Relaxed structures: Pm-3m SrZrO3(100) on P63/mmc MoTe2(0001)

3 cells of SrZrO3(100) on 5 of MoTe2(0001), with [011] along [1-100]; the film is strained by +4.9% and +0.9% in the plane and −1.0% along its normal. The learned potential PET-MAD placed the film on the substrate, for up to three pairs of terminations. DFT then relaxed up to 6 Å on each side of the interface, with the rest of the substrate held and the rest of the film rigid, and the same atoms of each slab alone.

The interface (20 Mo, 45 O, 15 Sr, 40 Te and 15 Zr atoms), relaxed in r2SCAN+rVV10:
135
Lattice="0 6.1415 0 -8.8645 -3.0708 0 0 0 60.48" pbc="T T F"
Te -7.097 -2.047 7.111
Te -5.324 1.024 7.111
Te -1.778 1.024 7.111
Te -3.551 4.094 7.111
Te -0.005 4.094 7.111
Mo -5.326 -1.023 8.9
Mo -7.099 2.048 8.9
Mo -3.553 2.048 8.9
Mo -0.007 2.048 8.9
Mo -1.78 5.119 8.9
Te -7.098 -2.047 10.694
Te -5.325 1.024 10.694
Te -1.779 1.024 10.694
Te -3.552 4.094 10.694
Te -0.006 4.094 10.694
Te -5.319 -1.024 14.172
Te -7.092 2.047 14.172
Te -3.546 2.047 14.172
Te 0 2.047 14.172
Te -1.773 5.118 14.172
Mo -7.092 -2.047 15.967
Mo -5.319 1.024 15.967
Mo -1.773 1.024 15.967
Mo -3.546 4.094 15.967
Mo 0 4.094 15.967
Te -5.319 -1.024 17.763
Te -7.092 2.047 17.763
Te -3.546 2.047 17.763
Te 0 2.047 17.763
Te -1.773 5.118 17.763
Te -7.092 -2.047 21.292
Te -5.319 1.024 21.292
Te -1.773 1.024 21.292
Te -3.546 4.094 21.292
Te 0 4.094 21.292
Mo -5.319 -1.024 23.087
Mo -7.092 2.047 23.087
Mo -3.546 2.047 23.087
Mo 0 2.047 23.087
Mo -1.773 5.118 23.087
Te -7.092 -2.047 24.882
Te -5.319 1.024 24.882
Te -1.773 1.024 24.882
Te -3.546 4.094 24.882
Te 0 4.094 24.882
Te -5.318 -1.029 28.38
Te -7.096 2.05 28.397
Te -3.548 2.047 28.364
Te 0 2.053 28.397
Te -1.779 5.112 28.385
Mo -7.081 -2.04 30.188
Mo -5.299 1.022 30.167
Mo -1.798 1.025 30.167
Mo -3.553 4.077 30.176
Mo -0.014 4.102 30.193
Te -0.018 2.041 31.947
Te -5.309 -1.013 31.975
Te -7.074 2.044 31.951
Te -3.547 2.038 31.995
Te -1.795 5.13 31.97
O -4.955 3.494 34.891
O -1.966 3.492 34.919
Zr -3.455 -1.191 35.085
Zr -6.373 1.917 35.148
O -4.917 0.407 35.232
Zr -0.52 1.931 35.16
O -7.927 -2.644 35.319
O -7.849 0.425 35.294
O -1.987 0.405 35.275
Sr -6.368 -1.249 36.913
Sr -3.443 1.911 36.947
Sr -0.526 4.942 36.902
O -3.492 4.701 37.016
O -6.153 2.193 37.053
O -0.736 2.222 37.064
O -7.96 -2.705 39.003
O -7.833 0.382 39.041
O -1.948 0.354 39.008
O -4.822 0.545 39.044
Zr -3.465 -1.143 39.108
Zr -0.514 1.925 39.09
Zr -6.401 1.959 39.093
O -5.077 3.656 39.246
O -2.051 3.428 39.254
Sr -6.408 -1.111 41.117
O -3.453 -1.111 41.117
O -6.408 1.96 41.117
Sr -3.453 1.96 41.117
O -0.498 1.96 41.117
Sr -0.498 5.031 41.117
O -7.886 -2.646 43.167
Zr -3.453 -1.111 43.167
O -7.886 0.425 43.167
O -4.931 0.425 43.167
O -1.976 0.425 43.167
Zr -6.408 1.96 43.167
Zr -0.498 1.96 43.167
O -4.931 3.496 43.167
O -1.976 3.496 43.167
Sr -6.408 -1.111 45.217
O -3.453 -1.111 45.217
O -6.408 1.96 45.217
Sr -3.453 1.96 45.217
O -0.498 1.96 45.217
Sr -0.498 5.031 45.217
O -7.886 -2.646 47.267
Zr -3.453 -1.111 47.267
O -7.886 0.425 47.267
O -4.931 0.425 47.267
O -1.976 0.425 47.267
Zr -6.408 1.96 47.267
Zr -0.498 1.96 47.267
O -4.931 3.496 47.267
O -1.976 3.496 47.267
Sr -6.32 -0.817 49.254
O -6.489 1.779 49.304
O -0.579 1.779 49.304
Sr -3.365 2.254 49.254
O -3.534 4.85 49.304
Sr -0.41 5.324 49.254
O -7.884 -2.722 51.333
O -7.801 0.288 51.309
O -4.929 0.349 51.333
O -1.892 0.288 51.309
O -4.846 3.359 51.309
O -1.975 3.42 51.333
Zr -3.393 -1.064 51.383
Zr -6.348 2.007 51.383
Zr -0.438 2.007 51.383
Sr -6.239 -0.799 53.101
Sr -3.284 2.272 53.101
Sr -0.329 5.343 53.101
O -6.582 1.676 53.369
O -0.672 1.676 53.369
O -3.627 4.747 53.369

The strained slab of Pm-3m SrZrO3(100) alone (45 O, 15 Sr and 15 Zr atoms), relaxed in r2SCAN+rVV10:
75
Lattice="0 6.1415 0 -8.8645 -3.0708 0 0 0 32" pbc="T T F"
O -7.861 0.4 6.785
O -2.018 3.475 6.761
Zr -3.406 -1.079 7.019
Zr -6.447 1.975 7.029
Zr -0.508 2.053 6.961
O -7.901 -2.637 7.136
O -4.898 0.412 7.13
O -1.966 0.436 7.1
O -4.975 3.482 7.158
Sr -6.434 -1.038 8.726
Sr -3.426 2.083 8.747
Sr -0.489 5.112 8.85
O -6.629 1.709 8.922
O -0.542 2.287 8.889
O -3.216 4.81 8.916
O -7.881 -2.597 10.868
O -1.871 0.301 10.91
O -4.871 0.486 10.918
O -5.024 3.572 10.884
Zr -3.456 -1.108 10.966
Zr -6.424 1.995 10.964
Zr -0.515 1.994 10.976
O -7.958 0.487 11.116
O -2.128 3.339 11.11
Sr -6.412 -1.107 12.986
O -3.457 -1.107 12.986
O -6.412 1.964 12.986
Sr -3.457 1.964 12.986
O -0.502 1.964 12.986
Sr -0.502 5.034 12.986
O -7.889 -2.643 15.036
Zr -3.457 -1.107 15.036
O -7.889 0.428 15.036
O -4.934 0.428 15.036
O -1.98 0.428 15.036
Zr -6.412 1.964 15.036
Zr -0.502 1.964 15.036
O -4.934 3.499 15.036
O -1.98 3.499 15.036
Sr -6.412 -1.107 17.085
O -3.457 -1.107 17.085
O -6.412 1.964 17.085
Sr -3.457 1.964 17.085
O -0.502 1.964 17.085
Sr -0.502 5.034 17.085
O -7.889 -2.643 19.135
Zr -3.457 -1.107 19.135
O -7.889 0.428 19.135
O -4.934 0.428 19.135
O -1.98 0.428 19.135
Zr -6.412 1.964 19.135
Zr -0.502 1.964 19.135
O -4.934 3.499 19.135
O -1.98 3.499 19.135
Sr -6.324 -0.814 21.122
Sr -3.369 2.257 21.122
Sr -0.414 5.327 21.122
O -6.492 1.782 21.173
O -0.583 1.782 21.173
O -3.538 4.853 21.173
O -7.888 -2.718 23.201
O -7.805 0.291 23.178
O -1.895 0.291 23.178
O -4.933 0.353 23.201
O -4.85 3.362 23.178
O -1.978 3.423 23.201
Zr -3.397 -1.061 23.251
Zr -6.352 2.01 23.251
Zr -0.442 2.01 23.251
Sr -6.242 -0.796 24.969
Sr -3.287 2.275 24.969
Sr -0.332 5.346 24.969
O -6.585 1.679 25.237
O -0.676 1.679 25.237
O -3.63 4.75 25.237

The interface (20 Mo, 45 O, 15 Sr, 40 Te and 15 Zr atoms), relaxed in r2SCAN+rVV10:
135
Lattice="0 6.1415 0 -8.8645 -3.0708 0 0 0 60.48" pbc="T T F"
Te -7.097 -2.047 7.243
Te -5.324 1.024 7.243
Te -1.778 1.024 7.243
Te -3.551 4.094 7.243
Te -0.005 4.094 7.243
Mo -5.326 -1.023 9.032
Mo -7.099 2.048 9.032
Mo -3.553 2.048 9.032
Mo -0.007 2.048 9.032
Mo -1.78 5.119 9.032
Te -7.098 -2.047 10.826
Te -5.325 1.024 10.826
Te -1.779 1.024 10.826
Te -3.552 4.094 10.826
Te -0.006 4.094 10.826
Te -5.319 -1.024 14.304
Te -7.092 2.047 14.304
Te -3.546 2.047 14.304
Te 0 2.047 14.304
Te -1.773 5.118 14.304
Mo -7.092 -2.047 16.099
Mo -5.319 1.024 16.099
Mo -1.773 1.024 16.099
Mo -3.546 4.094 16.099
Mo 0 4.094 16.099
Te -5.319 -1.024 17.895
Te -7.092 2.047 17.895
Te -3.546 2.047 17.895
Te 0 2.047 17.895
Te -1.773 5.118 17.895
Te -7.092 -2.047 21.424
Te -5.319 1.024 21.424
Te -1.773 1.024 21.424
Te -3.546 4.094 21.424
Te 0 4.094 21.424
Mo -5.319 -1.024 23.219
Mo -7.092 2.047 23.219
Mo -3.546 2.047 23.219
Mo 0 2.047 23.219
Mo -1.773 5.118 23.219
Te -7.092 -2.047 25.015
Te -5.319 1.024 25.015
Te -1.773 1.024 25.015
Te -3.546 4.094 25.015
Te 0 4.094 25.015
Te -5.363 -0.997 28.521
Te -7.13 2.078 28.523
Te -3.585 2.064 28.512
Te -0.034 2.072 28.522
Te -1.811 5.136 28.509
Mo -7.13 -2.019 30.322
Mo -1.811 1.037 30.306
Mo -5.358 1.054 30.315
Mo -3.586 4.113 30.303
Mo -0.042 4.126 30.312
Te -5.341 -1 32.103
Te -7.134 2.063 32.112
Te -3.567 2.075 32.098
Te -0.058 2.075 32.101
Te -1.829 5.143 32.1
O -0.795 0.138 34.971
O -4.901 3.244 35.016
O -7.198 0.369 35.084
Sr -7.274 -2.197 35.192
Sr -4.583 0.787 35.266
Sr -1.084 3.803 35.319
O -2.754 2.105 36.587
O -2.939 -0.949 36.666
Zr -1.367 0.558 36.852
Zr -4.314 3.63 36.906
O -8.769 -1.046 37.004
Zr -7.253 0.569 37.105
O -5.867 -1.171 37.158
O -5.662 1.844 37.312
O -8.79 1.947 37.28
Sr -7.318 -2.388 39.023
O -1.534 0.604 38.978
O -4.025 3.405 38.989
O -7.392 0.162 39.091
Sr -4.221 0.646 39.126
Sr -1.321 3.442 39.143
O -8.73 -1.089 41.057
O -5.775 -1.089 41.057
Zr -7.252 0.446 41.057
Zr -1.343 0.446 41.057
O -8.73 1.982 41.057
O -5.775 1.982 41.057
O -2.82 1.982 41.057
Zr -4.298 3.517 41.057
O -2.82 5.052 41.057
O -7.252 0.446 43.107
Sr -4.298 0.446 43.107
O -1.343 0.446 43.107
Sr -7.252 3.517 43.107
O -4.298 3.517 43.107
Sr -1.343 3.517 43.107
O -8.73 -1.089 45.157
O -5.775 -1.089 45.157
Zr -7.252 0.446 45.157
Zr -1.343 0.446 45.157
O -8.73 1.982 45.157
O -5.775 1.982 45.157
O -2.82 1.982 45.157
Zr -4.298 3.517 45.157
O -2.82 5.052 45.157
O -7.252 0.446 47.207
Sr -4.298 0.446 47.207
O -1.343 0.446 47.207
Sr -7.252 3.517 47.207
O -4.298 3.517 47.207
Sr -1.343 3.517 47.207
O -8.726 -1.095 49.226
O -5.77 -1.091 49.224
Zr -7.254 0.439 49.226
Zr -1.345 0.439 49.226
O -8.725 1.979 49.224
O -5.771 1.975 49.226
O -2.816 1.979 49.224
Zr -4.299 3.51 49.226
O -2.816 5.046 49.226
O -7.24 0.446 51.308
O -1.331 0.446 51.308
O -4.286 3.517 51.308
Sr -4.305 0.441 51.453
Sr -7.26 3.512 51.453
Sr -1.35 3.512 51.453
O -8.727 -1.098 53.206
O -5.774 -1.087 53.204
Zr -7.265 0.439 53.225
Zr -1.355 0.439 53.225
O -8.729 1.984 53.204
O -5.772 1.972 53.206
O -2.82 1.984 53.204
Zr -4.31 3.51 53.225
O -2.817 5.043 53.206

The strained slab of Pm-3m SrZrO3(100) alone (45 O, 15 Sr and 15 Zr atoms), relaxed in r2SCAN+rVV10:
75
Lattice="0 6.1415 0 -8.8645 -3.0708 0 0 0 32" pbc="T T F"
O -0.853 0.129 6.868
O -4.923 3.251 6.927
O -7.176 0.348 6.986
Sr -7.303 -2.223 7.11
Sr -4.608 0.828 7.14
Sr -1.091 3.831 7.243
O -2.773 2.111 8.469
O -2.962 -0.951 8.605
Zr -1.395 0.573 8.746
Zr -4.339 3.624 8.823
O -8.815 -1.012 8.882
Zr -7.254 0.55 9.011
O -5.935 -1.241 9.098
O -5.629 1.778 9.211
O -8.751 1.987 9.155
Sr -7.376 -2.401 10.943
O -1.527 0.61 10.884
O -4.029 3.379 10.901
O -7.446 0.166 10.999
Sr -4.22 0.646 11.04
Sr -1.334 3.434 11.061
O -8.748 -1.095 12.968
O -5.793 -1.095 12.968
Zr -7.271 0.44 12.968
Zr -1.361 0.44 12.968
O -8.748 1.976 12.968
O -5.793 1.976 12.968
O -2.839 1.976 12.968
Zr -4.316 3.511 12.968
O -2.839 5.046 12.968
O -7.271 0.44 15.018
Sr -4.316 0.44 15.018
O -1.361 0.44 15.018
Sr -7.271 3.511 15.018
O -4.316 3.511 15.018
Sr -1.361 3.511 15.018
O -8.748 -1.095 17.068
O -5.793 -1.095 17.068
Zr -7.271 0.44 17.068
Zr -1.361 0.44 17.068
O -8.748 1.976 17.068
O -5.793 1.976 17.068
O -2.839 1.976 17.068
Zr -4.316 3.511 17.068
O -2.839 5.046 17.068
O -7.271 0.44 19.117
Sr -4.316 0.44 19.117
O -1.361 0.44 19.117
Sr -7.271 3.511 19.117
O -4.316 3.511 19.117
Sr -1.361 3.511 19.117
O -8.744 -1.101 21.137
O -5.789 -1.097 21.134
Zr -7.273 0.433 21.137
Zr -1.363 0.433 21.137
O -8.744 1.973 21.134
O -5.79 1.969 21.137
O -2.834 1.973 21.134
Zr -4.318 3.504 21.137
O -2.835 5.04 21.137
O -7.259 0.44 23.219
O -1.349 0.44 23.219
O -4.304 3.511 23.219
Sr -4.324 0.435 23.364
Sr -7.278 3.506 23.364
Sr -1.369 3.506 23.364
O -8.746 -1.104 25.117
O -5.793 -1.093 25.115
Zr -7.283 0.434 25.136
Zr -1.374 0.434 25.136
O -8.748 1.978 25.115
O -5.791 1.967 25.117
O -2.838 1.978 25.115
Zr -4.329 3.504 25.136
O -2.836 5.037 25.117
